Relaxed structures: Pnnm PtO2(110) on Fd-3m Si(100)

4 cells of PtO2(110) on 5 of Si(100), with [1-1-2] along [01-3]; the film is strained by −3.8% and −4.9% in the plane and +2.9% along its normal. The learned potential PET-MAD placed the film on the substrate, for up to three pairs of terminations. DFT then relaxed up to 6 Å on each side of the interface, with the rest of the substrate held and the rest of the film rigid, and the same atoms of each slab alone.

The interface (10 H, 112 O, 56 Pt and 85 Si atoms), relaxed in r2SCAN+rVV10:
263
Lattice="3.8403 7.6806 0 -7.6806 3.8403 0 0 0 60.48" pbc="T T F"
H -1.918 1.659 7.063
H -5.758 5.5 7.063
H -1.918 5.5 7.063
H 1.923 5.5 7.063
H -1.918 9.34 7.063
H -5.766 3.691 8.213
H -1.926 3.691 8.213
H -5.766 7.531 8.213
H -1.926 7.531 8.213
H 1.915 7.531 8.213
Si -1.92 2.223 8.437
Si -5.761 6.063 8.437
Si -1.92 6.063 8.437
Si 1.92 6.063 8.437
Si -1.92 9.904 8.437
Si -0.001 1.895 9.728
Si -3.842 5.736 9.728
Si -0.001 5.736 9.728
Si -3.842 9.576 9.728
Si -0.001 9.576 9.728
Si -3.84 3.818 11.085
Si 0 3.818 11.085
Si -3.84 7.658 11.085
Si 0 7.658 11.085
Si -3.84 11.498 11.085
Si -5.761 3.842 12.441
Si -1.921 3.842 12.441
Si 1.92 3.842 12.441
Si -1.921 7.683 12.441
Si 1.92 7.683 12.441
Si -1.92 1.92 13.795
Si -5.76 5.76 13.795
Si -1.92 5.76 13.795
Si 1.92 5.76 13.795
Si -1.92 9.601 13.795
Si -3.84 1.92 15.153
Si 0 1.92 15.153
Si -3.84 5.76 15.153
Si 0 5.76 15.153
Si -3.84 9.601 15.153
Si 0 0 16.511
Si -3.84 3.84 16.511
Si 0 3.84 16.511
Si -3.84 7.681 16.511
Si 0 7.681 16.511
Si -5.76 3.84 17.868
Si -1.92 3.84 17.868
Si 1.92 3.84 17.868
Si -1.92 7.681 17.868
Si 1.92 7.681 17.868
Si -1.92 1.92 19.226
Si -5.76 5.76 19.226
Si -1.92 5.76 19.226
Si 1.92 5.76 19.226
Si -1.92 9.601 19.226
Si -3.84 1.92 20.584
Si 0 1.92 20.584
Si -3.84 5.76 20.584
Si 0 5.76 20.584
Si -3.84 9.601 20.584
Si 0 0 21.942
Si -3.84 3.84 21.942
Si 0 3.84 21.942
Si -3.84 7.681 21.942
Si 0 7.681 21.942
Si -5.76 3.84 23.299
Si -1.92 3.84 23.299
Si 1.92 3.84 23.299
Si -1.92 7.681 23.299
Si 1.92 7.681 23.299
Si -1.92 1.92 24.657
Si -5.76 5.76 24.657
Si -1.92 5.76 24.657
Si 1.92 5.76 24.657
Si -1.92 9.601 24.657
Si -0.028 1.914 26.04
Si -3.825 5.794 25.979
Si 0.01 5.765 26.034
Si 0.001 9.527 26.026
Si -3.832 9.636 25.995
Si -3.765 3.838 27.248
Si -3.796 7.728 27.335
Si 0.038 3.848 27.395
Si 3.799 7.668 27.416
Si -0.002 7.623 27.493
Si -5.687 4.036 28.542
Si -1.899 3.839 28.696
Si -5.678 7.663 28.706
Si -1.999 7.68 28.838
Si 1.935 7.527 28.91
Si -1.53 9.82 29.769
Si -2.734 5.672 29.929
O 0.059 9.563 29.929
Si -2.157 1.905 30.058
Si -5.196 5.835 30.052
Si 1.649 5.514 30.267
O 0.165 5.006 30.969
O -6.607 5.64 31.031
O -1.967 10.308 31.271
O -1.506 2.638 31.568
O -2.435 5.58 31.65
O 3.301 7.425 31.79
O -3.427 8.332 31.853
Pt 0.329 3.261 32.333
Pt -3.13 3.707 32.253
Pt 2.665 5.625 32.349
Pt -4.124 6.554 32.308
Pt 1.723 8.521 32.314
Pt -0.65 6.275 32.424
Pt -6.453 4.149 32.46
Pt -1.618 8.83 32.576
O -3.662 1.917 32.905
O -4.641 4.742 32.912
O -5.612 7.657 32.931
O 1.138 6.774 32.952
O 0.413 1.702 33.617
O -0.526 4.495 33.64
O -1.544 7.331 33.803
O -2.542 10.329 33.76
O -2.804 3.771 34.615
O -3.809 6.641 34.592
O 1.998 8.57 34.618
O -4.775 9.513 34.586
O 1.339 3.546 35.323
O -5.393 4.518 35.328
O 0.373 6.431 35.336
O -0.596 9.305 35.336
Pt -0.245 4.612 35.727
Pt 0.709 1.753 35.754
Pt -2.647 2.225 35.812
Pt -3.605 5.101 35.809
Pt 2.156 7.027 35.817
Pt -1.208 7.493 35.793
Pt -4.566 7.982 35.813
Pt -2.178 10.395 35.762
O -0.858 2.824 36.218
O -7.58 3.791 36.226
O -1.811 5.682 36.221
O -2.78 8.586 36.222
O -3.47 3.547 37.04
O 2.291 5.468 37.04
O -4.43 6.428 37.04
O 1.33 8.348 37.04
O 0.013 4.716 37.79
O -6.708 5.676 37.79
O -0.947 7.596 37.79
O -1.907 10.477 37.79
O -1.595 2.572 38.632
O -2.555 5.452 38.632
O 3.205 7.372 38.632
O -3.515 8.333 38.632
Pt 0.184 3.169 39.057
Pt -3.178 3.65 39.057
Pt -6.536 4.129 39.057
Pt 2.583 5.57 39.057
Pt -0.776 6.049 39.057
Pt -4.138 6.53 39.057
Pt 1.623 8.45 39.057
Pt -1.736 8.93 39.057
O -4.758 4.726 39.488
O 1.002 6.647 39.488
O -5.718 7.607 39.488
O 0.042 9.527 39.488
O 0.355 1.622 40.324
O -0.605 4.503 40.324
O -1.565 7.383 40.324
O -2.525 10.263 40.324
O -2.882 3.751 41.074
O -3.842 6.631 41.074
O 1.918 8.552 41.074
O -4.802 9.512 41.074
O 1.27 3.527 41.916
O -5.45 4.487 41.916
O 0.31 6.407 41.916
O -0.65 9.288 41.916
Pt 0.648 1.724 42.341
Pt -2.711 2.204 42.34
Pt -0.313 4.605 42.341
Pt -3.671 5.084 42.34
Pt 2.089 7.005 42.34
Pt -1.273 7.485 42.341
Pt -4.631 7.965 42.34
Pt -2.233 10.365 42.341
O -0.933 2.801 42.771
O -1.893 5.681 42.771
O -2.853 8.562 42.771
O -3.813 11.442 42.771
O -3.5 3.538 43.607
O 2.261 5.458 43.607
O -4.46 6.418 43.607
O 1.301 8.338 43.607
O -0.017 4.706 44.357
O -6.737 5.666 44.357
O -0.977 7.587 44.357
O -1.937 10.467 44.357
O -1.625 2.562 45.199
O -2.585 5.442 45.199
O 3.175 7.363 45.199
O -3.545 8.323 45.199
Pt 0.154 3.159 45.624
Pt -3.208 3.639 45.624
Pt -6.566 4.119 45.624
Pt 2.553 5.56 45.624
Pt -0.806 6.039 45.624
Pt -4.168 6.52 45.624
Pt 1.593 8.44 45.624
Pt -1.766 8.92 45.624
O -4.788 4.716 46.055
O 0.972 6.637 46.055
O -5.748 7.597 46.055
O 0.012 9.517 46.055
O 0.326 1.612 46.891
O -0.635 4.492 46.891
O -1.595 7.373 46.891
O -2.555 10.253 46.891
O -2.912 3.741 47.64
O -3.872 6.621 47.64
O 1.888 8.541 47.64
O -4.832 9.502 47.64
O 1.232 3.521 48.481
O -5.489 4.481 48.481
O 0.271 6.401 48.481
O -0.689 9.281 48.481
Pt 0.613 1.716 48.916
Pt -2.748 2.196 48.903
Pt -0.347 4.596 48.916
Pt -3.708 5.076 48.903
Pt 2.052 6.996 48.903
Pt -1.307 7.476 48.916
Pt -4.668 7.956 48.903
Pt -2.267 10.356 48.916
O -0.969 2.788 49.333
O -1.929 5.668 49.333
O -2.889 8.549 49.333
O -3.849 11.429 49.333
O -3.557 3.526 50.142
O 2.203 5.446 50.142
O -4.517 6.406 50.142
O 1.243 8.326 50.142
O -0.034 4.706 50.906
O -6.754 5.666 50.906
O -0.994 7.587 50.906
O -1.954 10.467 50.906
O -1.693 2.554 51.744
O -2.653 5.434 51.744
O 3.107 7.354 51.744
O -3.613 8.314 51.744
Pt 0.081 3.145 52.193
Pt -3.268 3.63 52.198
Pt -6.639 4.105 52.193
Pt 2.493 5.55 52.198
Pt -0.879 6.025 52.193
Pt -4.228 6.51 52.198
Pt 1.532 8.43 52.198
Pt -1.839 8.905 52.193
O -4.838 4.705 52.744
O 0.922 6.625 52.744
O -5.798 7.585 52.744
O -0.038 9.505 52.744
O 0.192 1.58 53.396
O -0.768 4.46 53.396
O -1.728 7.34 53.396
O -2.688 10.22 53.396

The strained slab of Pnnm PtO2(110) alone (112 O and 56 Pt atoms), relaxed in r2SCAN+rVV10:
168
Lattice="3.8403 7.6806 0 -7.6806 3.8403 0 0 0 35.84" pbc="T T F"
O -5.586 2.833 6.851
O 0.174 4.753 6.851
O -6.546 5.713 6.851
O -0.786 7.634 6.851
O -1.458 2.609 7.531
O -2.418 5.489 7.531
O 3.342 7.409 7.531
O -3.378 8.369 7.531
Pt 0.348 3.211 8.065
Pt -3.004 3.694 8.081
Pt -6.373 4.171 8.065
Pt 2.757 5.614 8.081
Pt -0.612 6.091 8.065
Pt -3.964 6.574 8.081
Pt 1.797 8.494 8.081
Pt -1.573 8.972 8.065
O -3.626 1.886 8.542
O -4.586 4.767 8.542
O 1.174 6.687 8.542
O -5.547 7.647 8.542
O 0.484 1.657 9.341
O -0.476 4.537 9.341
O -1.436 7.417 9.341
O -2.396 10.297 9.341
O -2.759 3.775 10.144
O -3.719 6.655 10.144
O 2.041 8.575 10.144
O -4.679 9.535 10.144
O 1.362 3.55 10.931
O -5.358 4.51 10.931
O 0.402 6.43 10.931
O -0.558 9.31 10.931
Pt 0.744 1.744 11.35
Pt -2.612 2.223 11.373
Pt -0.216 4.625 11.35
Pt -3.572 5.104 11.373
Pt 2.188 7.024 11.374
Pt -1.176 7.505 11.35
Pt -4.532 7.984 11.374
Pt -2.136 10.385 11.35
O -0.824 2.821 11.796
O -7.545 3.781 11.796
O -1.784 5.701 11.796
O -2.745 8.582 11.796
O -3.408 3.557 12.617
O 2.352 5.478 12.617
O -4.368 6.438 12.617
O 1.392 8.358 12.617
O 0.074 4.726 13.367
O -6.646 5.686 13.367
O -0.886 7.606 13.367
O -1.846 10.486 13.367
O -1.534 2.582 14.209
O -2.494 5.462 14.209
O 3.267 7.382 14.209
O -3.454 8.342 14.209
Pt 0.246 3.179 14.634
Pt -3.116 3.659 14.634
Pt -6.475 4.139 14.634
Pt 2.644 5.58 14.634
Pt -0.714 6.059 14.634
Pt -4.076 6.54 14.634
Pt 1.684 8.46 14.634
Pt -1.674 8.94 14.634
O -4.697 4.736 15.065
O 1.064 6.657 15.065
O -5.657 7.617 15.065
O 0.104 9.537 15.065
O 0.417 1.632 15.901
O -0.543 4.512 15.901
O -1.503 7.393 15.901
O -2.463 10.273 15.901
O -2.821 3.761 16.651
O -3.781 6.641 16.651
O 1.98 8.561 16.651
O -4.741 9.521 16.651
O 1.331 3.537 17.492
O -5.389 4.497 17.492
O 0.371 6.417 17.492
O -0.589 9.297 17.492
Pt 0.709 1.734 17.918
Pt -2.649 2.214 17.917
Pt -0.251 4.614 17.918
Pt -3.61 5.094 17.917
Pt 2.151 7.014 17.917
Pt -1.211 7.495 17.918
Pt -4.57 7.974 17.917
Pt -2.171 10.375 17.918
O -0.871 2.811 18.348
O -1.831 5.691 18.348
O -2.792 8.572 18.348
O -3.752 11.452 18.348
O -3.438 3.547 19.184
O 2.322 5.468 19.184
O -4.398 6.428 19.184
O 1.362 8.348 19.184
O 0.044 4.716 19.934
O -6.676 5.676 19.934
O -0.916 7.596 19.934
O -1.876 10.477 19.934
O -1.564 2.572 20.776
O -2.524 5.452 20.776
O 3.237 7.372 20.776
O -3.484 8.332 20.776
Pt 0.216 3.169 21.201
Pt -3.146 3.649 21.201
Pt -6.505 4.129 21.201
Pt 2.614 5.57 21.201
Pt -0.744 6.049 21.201
Pt -4.106 6.53 21.201
Pt 1.654 8.45 21.201
Pt -1.704 8.93 21.201
O -4.727 4.726 21.631
O 1.034 6.646 21.631
O -5.687 7.607 21.631
O 0.074 9.527 21.631
O 0.387 1.622 22.468
O -0.573 4.502 22.468
O -1.533 7.383 22.468
O -2.493 10.263 22.468
O -2.851 3.751 23.217
O -3.811 6.631 23.217
O 1.95 8.551 23.217
O -4.771 9.511 23.217
O 1.293 3.531 24.058
O -5.427 4.491 24.058
O 0.333 6.411 24.058
O -0.627 9.291 24.058
Pt 0.675 1.726 24.493
Pt -2.686 2.206 24.48
Pt -0.285 4.606 24.493
Pt -3.647 5.086 24.48
Pt 2.114 7.006 24.48
Pt -1.246 7.486 24.493
Pt -4.607 7.966 24.48
Pt -2.206 10.366 24.493
O -0.908 2.798 24.91
O -1.868 5.678 24.91
O -2.828 8.558 24.91
O -3.788 11.439 24.91
O -3.495 3.536 25.719
O 2.265 5.456 25.719
O -4.456 6.416 25.719
O 1.305 8.336 25.719
O 0.028 4.716 26.483
O -6.693 5.676 26.483
O -0.932 7.596 26.483
O -1.892 10.477 26.483
O -1.632 2.564 27.321
O -2.592 5.444 27.321
O 3.169 7.364 27.321
O -3.552 8.324 27.321
Pt 0.143 3.155 27.77
Pt -3.206 3.64 27.774
Pt -6.578 4.115 27.77
Pt 2.554 5.56 27.774
Pt -0.817 6.035 27.77
Pt -4.167 6.52 27.774
Pt 1.594 8.44 27.774
Pt -1.777 8.915 27.77
O -4.777 4.715 28.321
O 0.984 6.635 28.321
O -5.737 7.595 28.321
O 0.024 9.515 28.321
O 0.253 1.589 28.973
O -0.707 4.47 28.973
O -1.667 7.35 28.973
O -2.627 10.23 28.973
